Relaxed structures: Im-3m Ta(100) on Cmce Bi2TeO6(010)

5 cells of Ta(100) on 2 of Bi2TeO6(010), with [012] along [10-1]; the film is strained by +3.2% and +2.9% in the plane and −4.1% along its normal. The learned potential PET-MAD placed the film on the substrate, for up to three pairs of terminations. DFT then relaxed up to 6 Å on each side of the interface, with the rest of the substrate held and the rest of the film rigid, and the same atoms of each slab alone.

The interface (Bi24O72Ta35Te12), relaxed in r2SCAN+rVV10:
143
Lattice="5.362 5.3732 0 -5.362 5.3732 0 0 0 50.4" pbc="T T F"
O -1.409 1.718 7.122
O -4.091 6.346 7.124
O 1.271 6.346 7.124
O -1.409 7.091 7.122
Bi 0.225 2.377 8.181
Bi -2.455 5.683 8.173
Bi 2.907 5.683 8.173
Bi 0.225 7.751 8.181
O -0.152 0.562 9.446
O -0.152 5.935 9.446
O -2.833 7.492 9.449
O 2.529 7.492 9.449
O -1.135 3.772 10.765
O -3.817 4.286 10.764
O 1.545 4.286 10.764
O -1.135 9.145 10.765
Te 2.643 2.679 11.256
Te -0.037 5.378 11.255
Te 5.325 5.378 11.255
Te 2.643 8.053 11.256
O 1.063 1.587 11.719
O -1.618 6.473 11.722
O 3.744 6.473 11.722
O 1.063 6.96 11.719
O -2.681 3.08 13.092
O 2.681 3.08 13.092
O 0 4.98 13.092
O 0 10.353 13.092
Bi 0 2.739 14.107
Bi -2.681 5.321 14.107
Bi 2.681 5.321 14.107
Bi 0 8.112 14.107
O -1.341 1.343 15.413
O 1.341 1.343 15.413
O -4.022 4.03 15.374
O -1.341 4.03 15.374
O 1.341 4.03 15.374
O 4.021 4.03 15.374
O -1.341 6.717 15.413
O 1.341 6.717 15.413
Bi 0 0.052 16.68
Bi 0 5.425 16.68
Bi -2.681 8.008 16.68
Bi 2.681 8.008 16.68
O 0 2.293 17.694
O -2.681 5.766 17.694
O 2.681 5.766 17.694
O 0 7.667 17.694
O -4.021 4.03 19.075
O -1.341 4.03 19.075
O 1.341 4.03 19.075
O 4.022 4.03 19.075
Te 0 2.687 19.516
Te -2.681 5.373 19.516
Te 2.681 5.373 19.516
Te 0 8.06 19.516
O -1.341 1.343 19.958
O 1.341 1.343 19.958
O -1.341 6.717 19.958
O 1.341 6.717 19.958
O 0 3.08 21.338
O -2.681 4.98 21.338
O 2.681 4.98 21.338
O 0 8.453 21.338
Bi -2.681 2.739 22.352
Bi 2.681 2.739 22.352
Bi 0 5.321 22.352
Bi 0 10.695 22.352
O -4.022 4.03 23.62
O -1.341 4.03 23.62
O 1.341 4.03 23.62
O 4.021 4.03 23.62
O -1.341 1.343 23.658
O 1.341 1.343 23.658
O -1.341 6.717 23.658
O 1.341 6.717 23.658
Bi 0 2.635 24.926
Bi -2.681 5.425 24.926
Bi 2.681 5.425 24.926
Bi 0 8.008 24.926
O 0 0.393 25.94
O 0 5.766 25.94
O -2.681 7.667 25.94
O 2.681 7.667 25.94
O -0.935 9.061 27.142
O -3.648 4.327 27.24
O -0.85 3.662 27.429
O 1.679 4.418 27.481
Te 0.064 5.333 27.733
Te -2.61 2.774 27.771
Te -2.532 7.993 27.766
Te 0.078 10.598 27.758
O -1.546 6.256 28.183
O 1.064 1.386 28.336
O 0.987 6.979 28.313
O 3.825 6.075 28.45
O 0.111 9.692 29.513
O 0.102 5.025 29.693
Bi 0.525 3.002 30.349
Bi 0.201 7.262 30.402
Bi 3.726 5.341 30.591
O 2.483 3.677 30.672
O 2.026 6.856 31.452
Bi -3.031 6.164 32.084
O -0.058 3.781 32.327
O -0.297 9.121 32.355
O -1.261 1.779 33.242
O 0.188 6.177 33.201
Ta -1.722 3.961 33.543
Ta 5.148 5.356 33.512
Ta 2.131 6.607 33.558
Ta 1.262 3.162 33.707
Ta -0.896 7.761 33.661
Ta 0.1 5.335 35.246
Ta -3.154 6.311 35.165
Ta 3.25 4.345 35.289
Ta 1.256 8.647 35.275
Ta -0.924 2.109 35.389
Ta -2.028 4.277 36.838
Ta -5.27 5.328 36.848
Ta 2.209 6.423 36.841
Ta -0.98 7.463 36.796
Ta 1.199 3.168 36.883
Ta -0.977 2.085 38.405
Ta 3.313 4.235 38.405
Ta 0.096 5.309 38.405
Ta -3.121 6.384 38.405
Ta 1.168 8.533 38.405
Ta 1.168 3.159 40.013
Ta -2.05 4.234 40.013
Ta -5.267 5.308 40.013
Ta 2.24 6.383 40.013
Ta -0.977 7.457 40.013
Ta -0.982 2.082 41.647
Ta 3.308 4.231 41.647
Ta 0.091 5.306 41.647
Ta -3.126 6.381 41.647
Ta 1.163 8.53 41.647
Ta 1.162 3.156 43.005
Ta -2.055 4.23 43.005
Ta -5.272 5.305 43.005
Ta 2.235 6.38 43.005
Ta -0.983 7.454 43.005

The strained slab of Im-3m Ta(100) alone (Ta35), relaxed in r2SCAN+rVV10:
35
Lattice="5.362 5.3732 0 -5.362 5.3732 0 0 0 22.4" pbc="T T F"
Ta 1.499 2.955 6.624
Ta -1.719 4.029 6.624
Ta -4.938 5.104 6.624
Ta 2.572 6.178 6.624
Ta -0.646 7.254 6.624
Ta -0.646 1.88 7.979
Ta 3.644 4.029 7.98
Ta 0.427 5.104 7.979
Ta -2.791 6.179 7.978
Ta 1.499 8.328 7.979
Ta 1.501 2.955 9.595
Ta -1.717 4.03 9.594
Ta -4.933 5.105 9.595
Ta 2.573 6.18 9.596
Ta -0.644 7.254 9.595
Ta -0.643 1.882 11.196
Ta 3.647 4.031 11.196
Ta 0.43 5.106 11.196
Ta -2.787 6.18 11.196
Ta 1.502 8.33 11.196
Ta 1.502 2.955 12.803
Ta -1.716 4.03 12.803
Ta -4.933 5.104 12.803
Ta 2.574 6.179 12.803
Ta -0.643 7.254 12.803
Ta -0.648 1.878 14.437
Ta 3.642 4.028 14.437
Ta 0.425 5.102 14.437
Ta -2.792 6.177 14.437
Ta 1.497 8.326 14.437
Ta 1.496 2.952 15.795
Ta -1.721 4.027 15.795
Ta -4.938 5.101 15.795
Ta 2.569 6.176 15.795
Ta -0.649 7.251 15.795
